Relaxed structures from a DFT study of an ordered monolayer of the phosphonic acid C8H19O3P (R-PO(OH)2 → RPO3H* + ½ H2, R = octyl) on bare Mo(110)

They can include metastable forms, forms that only their symmetry keeps from distorting, and reference structures, such as a clean host or a free molecule. Many lattices were held, and may come from another functional. Learned potentials proposed many of the starting structures, and made any amorphous part.

A slab (8 C, 18 H, 12 Mo, 3 O and 1 P atoms), relaxed in rev-vdW-DF2 with the first 6 atoms held:
42
Lattice="0.9076 5.1342 0 -3.6304 2.5671 0 0 0 42" pbc="T T F"
Mo -1.815 1.284 1
Mo -2.723 3.851 1
Mo 0 3.851 1
Mo 0 0 3.223
Mo -0.908 2.567 3.223
Mo -1.815 5.134 3.223
Mo 0 3.851 5.439
Mo -0.909 6.414 5.447
Mo -2.725 3.85 5.456
Mo -3.623 2.571 7.65
Mo -0.911 2.572 7.604
Mo -1.821 5.133 7.598
O -0.77 2.61 9.843
O -3.584 2.741 9.818
H -1.221 4.078 10.038
O -1.936 4.808 9.955
P 0.252 1.591 10.338
C -3.353 4.089 12.143
H -0.025 4.876 12.27
H -2.39 3.62 12.418
H 0.313 2.56 12.523
H -0.937 6.364 12.529
C -0.882 0.732 12.758
C -0.711 0.556 14.268
H -0.978 3.88 14.397
H -3.359 2.647 14.462
H -0.661 1.548 14.758
H -1.883 5.348 14.783
C -0.901 4.853 14.922
C -0.658 4.601 16.41
H -1.855 2.803 16.535
H 0.321 4.097 16.537
H -0.563 5.571 16.937
H -2.725 4.276 16.97
C -1.748 3.764 17.077
C -1.482 3.479 18.556
H -0.505 2.97 18.657
H -1.782 6.801 18.683
H -1.38 4.435 19.101
H 0.078 0.575 19.163
C -2.576 2.632 19.204
H -2.355 2.418 20.262

A slab (8 C, 18 H, 12 Mo, 3 O and 1 P atoms), relaxed in rev-vdW-DF2 with the first 6 atoms held:
42
Lattice="0.9076 5.1342 0 -3.6304 2.5671 0 0 0 42" pbc="T T F"
Mo -1.815 1.284 1
Mo -2.723 3.851 1
Mo 0 3.851 1
Mo 0 0 3.223
Mo -0.908 2.567 3.223
Mo -1.815 5.134 3.223
Mo -2.713 3.861 5.443
Mo -0.916 6.409 5.444
Mo 0.001 3.85 5.473
Mo -0.919 2.594 7.565
Mo -2.71 7.681 7.551
Mo -1.825 5.116 7.726
O 0.283 2.58 9.534
O -0.163 5.119 9.588
P 0.299 3.867 10.388
H -1.151 6.253 10.395
O -1.875 6.641 10.987
H -1.778 3.618 11.448
C -0.752 3.732 11.837
H -0.354 1.638 12.251
H -0.709 4.709 12.351
C -0.407 2.594 12.803
H -3.033 5.328 13.235
H -2.438 2.31 13.46
C -1.448 2.486 13.919
H -1.521 3.46 14.444
H -0.126 5.551 14.418
C -1.157 1.387 14.94
H -0.186 1.585 15.434
H -2.308 6.165 15.494
C -1.346 6.39 15.997
H -2.401 2.235 16.493
H -0.904 4.346 16.56
C -1.068 5.323 17.056
H -3.137 4.959 17.559
H -0.119 5.558 17.576
C -2.191 5.187 18.085
H -2.351 6.164 18.578
H -1.781 3.126 18.683
C -1.922 4.119 19.144
H -1.008 4.348 19.717
H -2.755 4.042 19.86

A slab (8 C, 18 H, 12 Mo, 3 O and 1 P atoms), relaxed in rev-vdW-DF2 with the first 6 atoms held:
42
Lattice="0.9076 5.1342 0 -3.6304 2.5671 0 0 0 42" pbc="T T F"
Mo -1.815 1.284 1
Mo -2.723 3.851 1
Mo 0 3.851 1
Mo 0 0 3.223
Mo -0.908 2.567 3.223
Mo -1.815 5.134 3.223
Mo -1.815 1.285 5.424
Mo -2.725 3.847 5.461
Mo 0.001 3.852 5.464
Mo -3.628 2.574 7.555
Mo -1.818 5.151 7.629
Mo -0.9 2.559 7.663
O -1.006 2.648 9.791
O -1.722 5.115 9.804
H -2.377 6.347 10.346
P -0.911 4.004 10.494
O 0.588 4.535 10.581
H -2.6 3.417 11.943
C -1.576 3.774 12.152
H -1.674 5.928 12.519
H -1.033 2.922 12.6
C -1.591 4.989 13.096
H 0.535 5.234 13.482
H -2.513 4.937 13.705
C -0.399 5.074 14.051
H -1.586 2.019 14.602
H -0.278 4.101 14.566
C -0.575 6.171 15.103
H -3.021 3.858 15.616
H -1.535 6.008 15.631
C -0.354 1.106 16.131
H 0.664 5.253 16.621
H -0.714 3.162 16.705
C -0.576 2.179 17.197
H -1.527 1.976 17.728
H -2.123 5.055 17.683
C -3.07 4.848 18.216
H -2.93 3.867 18.705
H 0.191 4.348 18.82
C 0.324 3.354 19.279
H -0.586 3.139 19.864
H -2.462 5.986 19.983

A slab (8 C, 18 H, 12 Mo, 3 O and 1 P atoms), relaxed in rev-vdW-DF2 with the first 6 atoms held:
42
Lattice="0.9076 5.1342 0 -3.6304 2.5671 0 0 0 42" pbc="T T F"
Mo -1.815 1.284 1
Mo -2.723 3.851 1
Mo 0 3.851 1
Mo 0 0 3.223
Mo -0.908 2.567 3.223
Mo -1.815 5.134 3.223
Mo 0.001 3.852 5.439
Mo -0.908 6.415 5.445
Mo -2.725 3.85 5.456
Mo -3.618 2.57 7.649
Mo -0.91 2.577 7.601
Mo -1.818 5.136 7.599
O -0.76 2.623 9.814
O -3.595 2.746 9.837
O -1.936 4.796 9.946
H -1.223 4.06 10.029
P 0.247 1.601 10.339
C 0.199 1.619 12.154
H -2.574 6.177 12.266
H -0.853 1.823 12.424
H -3.203 3.168 12.511
H -1.444 4.881 12.648
C -2.49 5.211 12.798
C -2.762 5.407 14.291
H -0.133 3.294 14.425
H -2.527 2.105 14.454
H -2.812 4.42 14.794
H -0.716 5.784 14.883
C -1.707 6.27 14.983
C -1.999 6.53 16.46
H -1.716 3.197 16.612
H 0.65 4.468 16.557
H -2.108 5.563 16.989
H -0.853 1.725 17.062
C -1.832 2.236 17.151
C -2.126 2.518 18.625
H -3.102 3.032 18.708
H -0.91 4.323 18.784
H -1.338 6.695 19.165
H -0.067 2.84 19.274
C -1.041 3.356 19.298
H -1.283 3.566 20.352

A slab (16 C, 36 H, 28 Mo, 6 O and 2 P atoms), relaxed in rev-vdW-DF2 with the first 14 atoms held:
88
Lattice="4.538 10.2683 0 -3.6304 2.5671 0 0 0 42" pbc="T T F"
Mo -1.815 1.284 1
Mo -2.723 3.851 1
Mo 0 3.851 1
Mo -0.908 6.418 1
Mo 1.815 6.418 1
Mo 0.908 8.985 1
Mo 3.63 8.985 1
Mo 0 0 3.223
Mo -0.908 2.567 3.223
Mo -1.815 5.134 3.223
Mo 0.908 5.134 3.223
Mo 0 7.701 3.223
Mo 2.723 7.701 3.223
Mo 1.815 10.268 3.223
Mo -0.009 3.846 5.426
Mo 3.649 8.988 5.442
Mo -2.718 3.854 5.463
Mo -0.919 6.432 5.474
Mo 1.807 6.422 5.473
Mo 0.912 8.973 5.459
Mo 2.728 11.544 5.471
Mo 2.721 7.7 7.541
Mo -3.601 2.559 7.623
Mo -0.899 2.576 7.637
Mo 0.87 5.122 7.592
Mo -1.843 5.164 7.551
Mo 1.876 10.241 7.659
Mo -0.036 7.703 7.768
O 0.461 6.321 9.503
O -0.615 9.172 9.474
O -3.44 2.553 9.879
O 1.912 10.391 9.891
H -0.299 1.39 10.104
O -0.983 2.163 10.079
P 1.733 6.615 10.342
P 2.103 11.812 10.429
H 1.649 8.84 10.558
H -1.56 6.997 11.061
O 1.596 7.991 11.11
C 1.875 5.365 11.618
H -0.242 5.013 11.911
H -0.842 8.157 12.196
H 3.492 8.947 12.171
C 2.005 11.782 12.235
H 0.76 10.025 12.409
C 0.653 5.21 12.529
H -2.493 2.566 12.572
H 2.911 11.283 12.627
C 0.724 11.088 12.708
H 0.994 3.123 12.964
H 0.469 6.153 13.076
C 0.852 4.068 13.526
H -1.246 3.759 13.965
H 1.977 8.231 13.96
H 1.794 4.231 14.087
C 0.46 11.176 14.211
H 2.93 6.79 14.33
C -0.298 3.904 14.518
H 4.004 9.672 14.514
C 2.81 7.861 14.591
H 1.32 10.763 14.776
H 0.035 1.803 14.904
H -0.426 4.842 15.091
C -0.086 2.74 15.484
H 0.321 7.554 15.76
H -2.167 2.397 15.962
H 0.871 2.882 16.022
C 2.422 7.977 16.063
H 1.297 6.131 16.152
H 2.279 9.043 16.325
C 1.15 7.2 16.406
C -1.214 2.562 16.499
H 3.254 7.615 16.698
H 3.748 10.75 16.892
H -1.35 3.5 17.07
C -0.973 1.406 17.47
H -1.386 6.883 17.57
C 0.732 7.318 17.872
H 1.469 11.245 17.904
H -0.042 1.595 18.035
H -0.404 5.46 17.99
H 0.588 8.386 18.123
C -0.542 6.536 18.191
C 2.41 11.447 18.444
H 1.558 6.963 18.515
H -2.297 2.066 19.077
H 2.605 10.592 19.11
H -0.836 6.644 19.246

A slab (16 C, 36 H, 28 Mo, 6 O and 2 P atoms), relaxed in rev-vdW-DF2 with the first 14 atoms held:
88
Lattice="4.538 10.2683 0 -3.6304 2.5671 0 0 0 42" pbc="T T F"
Mo -1.815 1.284 1
Mo -2.723 3.851 1
Mo 0 3.851 1
Mo -0.908 6.418 1
Mo 1.815 6.418 1
Mo 0.908 8.985 1
Mo 3.63 8.985 1
Mo 0 0 3.223
Mo -0.908 2.567 3.223
Mo -1.815 5.134 3.223
Mo 0.908 5.134 3.223
Mo 0 7.701 3.223
Mo 2.723 7.701 3.223
Mo 1.815 10.268 3.223
Mo 2.725 11.543 5.414
Mo -2.729 3.861 5.468
Mo -0.004 3.859 5.478
Mo -0.911 6.41 5.472
Mo 1.818 6.43 5.454
Mo 0.913 8.981 5.471
Mo 3.642 8.983 5.462
Mo 4.521 10.267 7.536
Mo -0.923 2.549 7.576
Mo 0.879 5.154 7.576
Mo 0.043 7.704 7.623
Mo 2.697 7.659 7.629
Mo 1.867 10.252 7.655
Mo -1.844 5.126 7.761
O -1.328 3.66 9.49
O -0.52 9.148 9.524
O 1.245 4 9.588
O 1.898 9.937 9.885
P -0.093 3.937 10.38
H 3.008 9.13 10.548
P 0.504 9.747 10.527
H -0.855 5.954 10.557
H 0.303 1.758 11.081
O -0.343 5.319 11.137
O 3.632 8.545 11.128
H 0.937 7.661 11.511
C 0.029 2.672 11.643
H -2.101 2.273 11.773
C 0.624 8.633 11.932
H 2.117 5.696 12.051
H 0.887 2.916 12.294
C -1.25 2.441 12.457
H 1.452 8.981 12.573
C -0.674 8.483 12.736
H 3.628 10.6 12.775
H -1.482 3.345 13.05
H 2.713 6.876 13.228
H -0.325 6.425 13.261
C -1.099 1.234 13.386
H 1.315 11.175 13.657
C -0.562 7.37 13.779
H -0.2 1.368 14.02
H 0.922 4.541 13.955
C 2.223 11.272 14.283
H 0.296 7.574 14.448
C 1.805 4.611 14.62
H 2.516 9.143 14.556
H -1.618 5.042 14.848
H -2.48 1.9 14.914
H 1.632 5.505 15.25
C 2.369 10.045 15.184
C -1.756 5.929 15.499
H 0.256 9.713 15.524
H -0.264 3.133 15.76
H 3.295 10.14 15.783
H -0.849 5.976 16.133
C 1.182 9.821 16.12
C 0.649 3.148 16.387
H 1.531 7.708 16.402
H -2.794 3.569 16.511
H 1.032 10.724 16.745
C 1.353 8.603 17.028
H 0.534 4.012 17.07
C 0.724 1.858 17.204
H -0.766 8.203 17.372
H -1.422 1.606 17.522
H 2.27 8.731 17.633
H -1.986 4.437 17.816
C 0.16 8.354 17.95
C -0.488 1.629 18.107
H 0.315 7.461 18.577
H -0.007 9.21 18.624
H -0.409 0.676 18.653
H -0.585 2.435 18.853

A slab (16 C, 36 H, 28 Mo, 6 O and 2 P atoms), relaxed in rev-vdW-DF2 with the first 14 atoms held:
88
Lattice="-9.076 2.5671 0 -0.9076 -5.1342 0 0 0 42" pbc="T T F"
Mo -2.723 -3.851 1
Mo -9.076 -1.284 1
Mo -6.353 -1.284 1
Mo -3.63 -1.284 1
Mo -0.908 -1.284 1
Mo -7.261 1.283 1
Mo -4.538 1.284 1
Mo -7.261 -2.567 3.223
Mo -4.538 -2.567 3.223
Mo -1.815 -2.567 3.223
Mo -8.168 0 3.223
Mo -5.446 0 3.223
Mo -2.723 0 3.223
Mo 0 0 3.223
Mo -9.072 -1.291 5.45
Mo -0.921 -1.298 5.438
Mo -7.251 1.291 5.446
Mo -5.445 -3.838 5.475
Mo -2.733 -3.847 5.476
Mo -6.341 -1.29 5.456
Mo -3.63 -1.278 5.467
Mo -8.157 0.085 7.53
Mo -0.905 -5.103 7.575
Mo -1.844 -2.597 7.626
Mo -2.708 -0.078 7.613
Mo -5.436 0.003 7.625
Mo -4.561 -2.603 7.693
Mo -7.266 -2.545 7.651
O -1.046 -3.902 9.506
O -5.513 0.253 9.827
O -4.638 -2.901 9.929
O -7.739 -2.378 9.875
O -8.124 0.161 9.893
H -7.112 0.259 10.03
H -3.405 -1.12 10.074
P -8.75 -1.298 10.226
O -3.047 -0.195 10.18
P -4.246 0.888 10.429
H -0.605 -0.29 11.709
C -9.136 -1.27 11.983
H -0.725 -2.963 12.111
H -5.702 -0.851 12.121
C -4.54 0.98 12.209
H -6.229 -3.377 12.308
C -9.841 -2.546 12.462
H -8.198 1.764 12.533
H -8.217 -1.067 12.561
H -4.541 -3.768 12.707
C -5.021 -0.343 12.829
H -4.161 -1.026 12.964
H -1.89 -1.449 13.593
H -2.225 -4.107 13.687
C -1.459 -4.899 13.807
H -6.879 -1.973 14.046
H -6.595 0.559 13.997
C -5.744 -0.133 14.163
C -1.211 -1.025 14.36
H -9.811 -1.94 14.548
H -0.437 -1.798 14.539
C -6.27 -1.425 14.791
H -5.076 0.383 14.879
H -5.421 -2.094 15.034
H -3.229 -2.551 15.499
H -2.804 -0.052 15.45
C -1.993 -0.78 15.649
H -7.95 -0.504 15.789
H -8.277 -3.008 15.895
C -7.114 -1.187 16.043
C -2.586 -2.053 16.251
H -1.332 -0.296 16.394
H -1.769 -2.77 16.465
C -7.681 -2.468 16.656
H -6.511 -0.651 16.801
H -6.849 -3.147 16.925
H -4.219 -1.109 17.307
H -4.592 -3.63 17.4
C -3.392 -1.811 17.528
H -9.379 -1.541 17.619
H -8.811 1.076 17.759
C -8.548 -2.22 17.891
C -3.954 -3.099 18.127
H -2.752 -1.302 18.272
H -3.143 -3.789 18.414
C -8.203 1.629 18.495
H -7.955 -1.679 18.652
H -7.392 0.957 18.822
H -4.56 -2.903 19.026
H -8.84 1.834 19.37

A slab (8 C, 18 H, 16 Mo, 3 O and 1 P atoms), relaxed in rev-vdW-DF2 with the first 8 atoms held:
46
Lattice="-5.4456 0 0 -0.9076 -5.1342 0 0 0 42" pbc="T T F"
Mo -5.446 -3.851 1
Mo -2.723 -3.851 1
Mo -3.63 -1.284 1
Mo -0.908 -1.284 1
Mo -4.538 -2.567 3.223
Mo -1.815 -2.567 3.223
Mo -2.723 0 3.223
Mo 0 0 3.223
Mo -5.456 -3.862 5.451
Mo -2.715 -3.843 5.454
Mo -3.63 -1.284 5.452
Mo -0.908 -1.28 5.466
Mo -6.343 -5.132 7.638
Mo -3.636 -5.103 7.603
Mo -4.541 -2.595 7.58
Mo -1.808 -2.553 7.635
O -4.865 -1.466 9.495
O -2.318 -1.137 9.469
H -3.083 -3.639 9.952
P -3.552 -1.587 10.309
O -3.283 -3.087 10.781
H -5.633 -4.061 11.076
C -5.694 -4.752 11.934
C -3.68 -0.678 11.855
H -0.331 -0.103 11.869
H -2.695 -0.204 12.015
H -1.021 -2.133 12.61
H -3.806 -1.429 12.652
C -5.548 -3.983 13.248
H -4.521 -3.57 13.296
H -2.133 -3.243 13.41
C -1.101 -2.847 13.452
H -5.623 -4.691 14.097
H -1.755 -0.221 14.253
C -0.874 -2.128 14.783
H -5.281 -1.743 14.815
H -2.883 -1.354 15.006
C -1.842 -0.979 15.055
H -0.943 -2.863 15.608
H -3.432 -3.527 15.889
C -1.615 -0.308 16.409
H -1.483 -5.068 16.456
H -4.538 -4.66 16.695
C -3.497 -4.296 16.677
H -1.701 -1.066 17.209
H -3.297 -3.806 17.643

A slab (8 C, 18 H, 16 Mo, 3 O and 1 P atoms), relaxed in rev-vdW-DF2 with the first 8 atoms held:
46
Lattice="-5.4456 0 0 -0.9076 -5.1342 0 0 0 42" pbc="T T F"
Mo -5.446 -3.851 1
Mo -2.723 -3.851 1
Mo -3.63 -1.284 1
Mo -0.908 -1.284 1
Mo -4.538 -2.567 3.223
Mo -1.815 -2.567 3.223
Mo -2.723 0 3.223
Mo 0 0 3.223
Mo -5.431 -3.848 5.44
Mo -2.695 -3.869 5.467
Mo -3.646 -1.271 5.462
Mo -0.921 -1.269 5.472
Mo -4.555 -2.615 7.538
Mo -1.759 -2.586 7.603
Mo -2.828 -0.022 7.621
Mo -6.333 -5.114 7.742
O -2.405 -1.372 9.394
O -0.201 -0.129 9.909
H -0.691 -3.185 10.352
P -1.3 -1.054 10.451
O -0.732 -2.439 11.012
H -3.514 -4.532 11.466
H -3.787 -1.662 11.764
C -2.106 -0.301 11.868
C -3.115 -1.245 12.534
H -2.239 -5.089 12.574
H -2.57 -2.101 12.974
H -5.446 -4.874 13.167
H -5.528 -2.049 13.532
C -3.956 -0.568 13.618
C -4.894 -1.567 14.3
H -3.296 -0.099 14.373
H -4.287 -2.384 14.739
H -0.945 -0.144 14.963
H -1.878 -2.476 15.258
C -0.334 -0.965 15.39
C -1.252 -2.001 16.039
H -5.148 -0.494 16.168
H -0.636 -2.816 16.466
H -2.782 -0.624 16.703
H -3.677 -2.99 17.017
C -2.157 -1.43 17.131
C -3.049 -2.492 17.774
H -1.532 -0.949 17.906
H -2.444 -3.272 18.263
H -3.719 -2.06 18.534

A slab (8 C, 18 H, 16 Mo, 3 O and 1 P atoms), relaxed in rev-vdW-DF2 with the first 8 atoms held:
46
Lattice="5.4456 0 0 -1.8152 5.1342 0 0 0 42" pbc="T T F"
Mo 0.908 1.284 1
Mo 3.63 1.284 1
Mo 0 3.851 1
Mo 2.723 3.851 1
Mo 0 0 3.223
Mo 2.723 0 3.223
Mo -0.908 2.567 3.223
Mo 1.815 2.567 3.223
Mo -0.007 3.872 5.424
Mo 0.89 1.292 5.485
Mo 3.641 1.275 5.465
Mo 2.736 3.846 5.464
Mo 1.784 2.529 7.528
Mo 2.693 0.033 7.634
Mo -0.925 2.617 7.729
Mo -1.759 5.031 7.653
O 2.254 4.991 9.391
H 1.841 1.221 9.916
O 4.593 2.319 9.875
P 3.941 1.043 10.415
O 2.394 1.227 10.77
H 0.287 0.3 11.737
H 2.084 3.62 11.702
C 4.668 0.497 11.96
C 2.162 4.373 12.506
H 4.638 1.336 12.679
H 1.126 4.62 12.801
H 2.134 1.764 13.393
H 3.942 3.523 13.393
C 2.902 3.762 13.696
C 2.214 2.499 14.217
H 1.171 2.746 14.501
H 2.988 4.506 14.512
H 3.969 1.624 15.139
H 0.367 4.984 15.092
C 2.921 1.86 15.412
C 2.23 0.592 15.913
H 1.177 0.825 16.169
H 2.985 2.594 16.239
H 0.34 3.07 16.821
H 2.148 4.859 16.871
C 1.097 5.095 17.127
C 0.389 3.832 17.617
H 2.959 0.705 17.944
H -0.648 4.054 17.922
H 0.903 3.383 18.481

A slab (8 C, 18 H, 16 Mo, 3 O and 1 P atoms), relaxed in rev-vdW-DF2 with the first 8 atoms held:
46
Lattice="-5.4456 0 0 -0.9076 -5.1342 0 0 0 42" pbc="T T F"
Mo -5.446 -3.851 1
Mo -2.723 -3.851 1
Mo -3.63 -1.284 1
Mo -0.908 -1.284 1
Mo -4.538 -2.567 3.223
Mo -1.815 -2.567 3.223
Mo -2.723 0 3.223
Mo 0 0 3.223
Mo -2.709 -3.848 5.442
Mo -5.418 -3.869 5.465
Mo -3.644 -1.268 5.472
Mo -0.924 -1.271 5.463
Mo -1.834 -2.616 7.539
Mo -4.485 -2.586 7.603
Mo -0.102 -0.023 7.622
Mo -3.613 -5.115 7.74
O -5.13 -1.372 9.394
O -2.922 -0.137 9.908
H -3.405 -3.184 10.344
P -4.023 -1.058 10.451
O -3.46 -2.445 11.01
H -6.239 -4.539 11.468
H -1.06 -1.67 11.771
C -4.827 -0.306 11.869
C -0.386 -1.251 12.539
H -4.958 -5.09 12.572
H -5.284 -2.106 12.977
H -2.712 -4.877 13.176
H -2.809 -2.041 13.541
C -1.224 -0.574 13.624
C -2.165 -1.568 14.307
H -0.56 -0.109 14.379
H -1.563 -2.393 14.738
H -3.641 -0.131 14.988
H -4.601 -2.452 15.275
C -3.038 -0.962 15.405
C -3.965 -1.99 16.055
H -2.395 -0.503 16.182
H -3.357 -2.816 16.474
H -5.466 -0.591 16.738
H -0.967 -2.936 17.034
C -4.855 -1.413 17.156
C -5.765 -2.464 17.791
H -4.219 -0.952 17.934
H -5.173 -3.266 18.262
H -0.971 -2.029 18.565
